Relaxed crystal structures

Na2BiNbO6 (R3), relaxed in SCAN:
{"group": "R3", "cell": {"a": 5.482, "c": 15.491}, "sites": [["Na", "3a", 0, 0, 0.358], ["Na", "3a", 0, 0, 0.6389], ["Bi", "3a", 0, 0, 0.148], ["Nb", "3a", 0, 0, 0.8496], ["O", "9b", 0.329, 0.056, 0.2387], ["O", "9b", 0.3686, 0.3016, 0.091]]}

Na2BiNbO6 (R3), relaxed in r2SCAN:
{"group": "R3", "cell": {"a": 5.572, "c": 13.853}, "sites": [["Na", "3a", 0, 0, 0.272], ["Na", "3a", 0, 0, 0.7698], ["Bi", "3a", 0, 0, 0.0085], ["Nb", "3a", 0, 0, 0.5086], ["O", "9b", 0.0884, 0.3484, 0.0885], ["O", "9b", 0.6717, 0.9185, 0.5845]]}

Na4BiNb3O12 (R-3), relaxed in r2SCAN:
{"group": "R-3", "cell": {"a": 10.841, "c": 15.581}, "sites": [["Na", "6c", 0, 0, 0.3577], ["Na", "18f", 0.5024, -0.0005, 0.3594], ["Bi", "6c", 0, 0, 0.149], ["Nb", "18f", 0.5005, -0.0052, 0.1496], ["O", "18f", 0.8332, 0.9726, 0.2377], ["O", "18f", 0.8519, 0.4866, 0.2406], ["O", "18f", 0.3379, 0.9668, 0.2406], ["O", "18f", 0.3394, 0.4748, 0.2384]]}

Na7Bi3Nb4O21 (R3), relaxed in r2SCAN:
{"group": "R3", "cell": {"a": 14.478, "c": 15.617}, "sites": [["Na", "3a", 0, 0, 0.358], ["Na", "9b", 0.2859, 0.8568, 0.3589], ["Na", "9b", 0.7121, 0.1427, 0.3578], ["Na", "3a", 0, 0, 0.6391], ["Na", "9b", 0.2868, 0.8597, 0.6383], ["Na", "9b", 0.7149, 0.144, 0.6399], ["Nb", "3a", 0, 0, 0.1485], ["Bi", "9b", 0.2849, 0.8577, 0.1493], ["Bi", "9b", 0.7164, 0.1437, 0.1481], ["Nb", "3a", 0, 0, 0.849], ["Nb", "9b", 0.2884, 0.8532, 0.8484], ["Nb", "9b", 0.7147, 0.1425, 0.8489], ["O", "9b", 0.0978, 0.9782, 0.238], ["O", "9b", 0.388, 0.8357, 0.2387], ["O", "9b", 0.6766, 0.6946, 0.2377], ["O", "9b", 0.9579, 0.5484, 0.238], ["O", "9b", 0.2452, 0.4053, 0.2385], ["O", "9b", 0.5298, 0.2615, 0.2382], ["O", "9b", 0.8177, 0.1163, 0.2358], ["O", "9b", 0.1351, 0.0672, 0.0933], ["O", "9b", 0.4328, 0.9336, 0.0917], ["O", "9b", 0.7211, 0.7939, 0.0915], ["O", "9b", 0.0049, 0.6476, 0.0913], ["O", "9b", 0.2904, 0.5047, 0.0922], ["O", "9b", 0.5761, 0.3613, 0.0918], ["O", "9b", 0.8633, 0.2181, 0.0906]]}

Na8Bi3Nb5O24 (R3), relaxed in r2SCAN:
{"group": "R3", "cell": {"a": 10.911, "c": 15.611}, "sites": [["Na", "3a", 0, 0, 0.358], ["Na", "9b", 0.4993, 0.0022, 0.3573], ["Na", "3a", 0, 0, 0.6375], ["Na", "9b", 0.5025, 0.0013, 0.6392], ["Nb", "3a", 0, 0, 0.1488], ["Bi", "9b", 0.4989, -0.0019, 0.1479], ["Nb", "3a", 0, 0, 0.847], ["Nb", "9b", 0.498, -0.0073, 0.8488], ["O", "9b", 0.8416, 0.9725, 0.2384], ["O", "9b", 0.3329, 0.9748, 0.2362], ["O", "9b", 0.8362, 0.4718, 0.2372], ["O", "9b", 0.3338, 0.4693, 0.2376], ["O", "9b", 0.8307, 0.8642, 0.0938], ["O", "9b", 0.3153, 0.85, 0.0908], ["O", "9b", 0.8174, 0.3504, 0.0902], ["O", "9b", 0.3147, 0.346, 0.0915]]}

Na8Bi3Nb4SbO24 (R3), relaxed in r2SCAN:
{"group": "R3", "cell": {"a": 10.917, "c": 15.639}, "sites": [["Na", "3a", 0, 0, 0.358], ["Na", "9b", 0.5011, 0.0043, 0.3582], ["Na", "3a", 0, 0, 0.6378], ["Na", "9b", 0.4989, -0.0028, 0.6385], ["Sb", "3a", 0, 0, 0.1535], ["Bi", "9b", 0.4994, 0.999, 0.148], ["Nb", "3a", 0, 0, 0.8471], ["Nb", "9b", 0.4978, 0.9945, 0.8464], ["O", "9b", 0.8437, 0.9792, 0.2349], ["O", "9b", 0.3328, 0.9718, 0.2366], ["O", "9b", 0.8361, 0.4716, 0.2369], ["O", "9b", 0.3337, 0.4686, 0.2366], ["O", "9b", 0.8291, 0.8597, 0.0938], ["O", "9b", 0.3144, 0.8516, 0.0899], ["O", "9b", 0.817, 0.3496, 0.0904], ["O", "9b", 0.3159, 0.3496, 0.0896]]}

Na7Bi2Nb5O21 (R3), relaxed in r2SCAN:
{"group": "R3", "cell": {"a": 14.363, "c": 15.598}, "sites": [["Na", "3a", 0, 0, 0.358], ["Na", "9b", 0.2844, 0.8572, 0.359], ["Na", "9b", 0.7162, 0.1455, 0.3603], ["Na", "3a", 0, 0, 0.6429], ["Na", "9b", 0.2839, 0.8571, 0.6408], ["Na", "9b", 0.7136, 0.1398, 0.641], ["Bi", "3a", 0, 0, 0.1486], ["Nb", "9b", 0.2882, 0.8573, 0.1493], ["Bi", "9b", 0.714, 0.1403, 0.1508], ["Nb", "3a", 0, 0, 0.8509], ["Nb", "9b", 0.2903, 0.8635, 0.8505], ["Nb", "9b", 0.7099, 0.1455, 0.8511], ["O", "9b", 0.1011, 0.9719, 0.238], ["O", "9b", 0.3851, 0.8319, 0.2384], ["O", "9b", 0.6674, 0.6916, 0.2396], ["O", "9b", 0.9628, 0.549, 0.2382], ["O", "9b", 0.2426, 0.409, 0.2402], ["O", "9b", 0.5296, 0.2631, 0.2407], ["O", "9b", 0.8193, 0.1217, 0.2403], ["O", "9b", 0.1489, 0.0749, 0.0924], ["O", "9b", 0.4222, 0.9242, 0.0942], ["O", "9b", 0.7059, 0.7819, 0.095], ["O", "9b", 0.0079, 0.6513, 0.0931], ["O", "9b", 0.2809, 0.5004, 0.0954], ["O", "9b", 0.5755, 0.3623, 0.0936], ["O", "9b", 0.8638, 0.2221, 0.094]]}

Na7Bi2Nb5O21 (R-3), relaxed in r2SCAN:
{"group": "R-3", "cell": {"a": 5.405, "c": 109.697}, "sites": [["Na", "6c", 0, 0, 0.0198], ["Na", "6c", 0, 0, 0.1633], ["Na", "6c", 0, 0, 0.3063], ["Na", "6c", 0, 0, 0.447], ["Na", "6c", 0, 0, 0.5927], ["Na", "6c", 0, 0, 0.7334], ["Na", "6c", 0, 0, 0.8793], ["Nb", "6c", 0, 0, 0.0495], ["Bi", "6c", 0, 0, 0.1929], ["Nb", "6c", 0, 0, 0.336], ["Bi", "6c", 0, 0, 0.4767], ["Nb", "6c", 0, 0, 0.6224], ["Nb", "6c", 0, 0, 0.7631], ["Nb", "6c", 0, 0, 0.9089], ["O", "18f", 0.2679, -0.056, 0.0367], ["O", "18f", 0.2865, -0.0288, 0.1804], ["O", "18f", 0.2679, -0.056, 0.3231], ["O", "18f", 0.2857, -0.0295, 0.4643], ["O", "18f", 0.2679, -0.0561, 0.6096], ["O", "18f", 0.2679, -0.056, 0.7502], ["O", "18f", 0.2687, -0.0554, 0.8961]]}

Na7Bi2Nb5O21 (R3), relaxed in r2SCAN:
{"group": "R3", "cell": {"a": 14.636, "c": 13.828}, "sites": [["Na", "3a", 0, 0, 0.272], ["Na", "9b", 0.2823, 0.8593, 0.2719], ["Na", "9b", 0.7194, 0.1443, 0.2729], ["Na", "3a", 0, 0, 0.7683], ["Na", "9b", 0.2866, 0.861, 0.7751], ["Na", "9b", 0.712, 0.1434, 0.7668], ["Bi", "3a", 0, 0, 0.006], ["Nb", "9b", 0.286, 0.8575, 0.0125], ["Bi", "9b", 0.7143, 0.1411, 0.0053], ["Nb", "3a", 0, 0, 0.5072], ["Nb", "9b", 0.2869, 0.8578, 0.5081], ["Nb", "9b", 0.7122, 0.1464, 0.5101], ["O", "9b", 0.0721, 0.1376, 0.084], ["O", "9b", 0.3616, 0.9862, 0.0812], ["O", "9b", 0.6461, 0.8408, 0.0812], ["O", "9b", 0.22, 0.5595, 0.0802], ["O", "9b", 0.9355, 0.7129, 0.0798], ["O", "9b", 0.5031, 0.4239, 0.0817], ["O", "9b", 0.7916, 0.2796, 0.0842], ["O", "9b", 0.8942, 0.0122, 0.5779], ["O", "9b", 0.1789, 0.871, 0.5787], ["O", "9b", 0.4658, 0.728, 0.5794], ["O", "9b", 0.7488, 0.5766, 0.583], ["O", "9b", 0.0321, 0.4315, 0.5801], ["O", "9b", 0.3216, 0.2964, 0.5759], ["O", "9b", 0.6041, 0.1492, 0.5825]]}
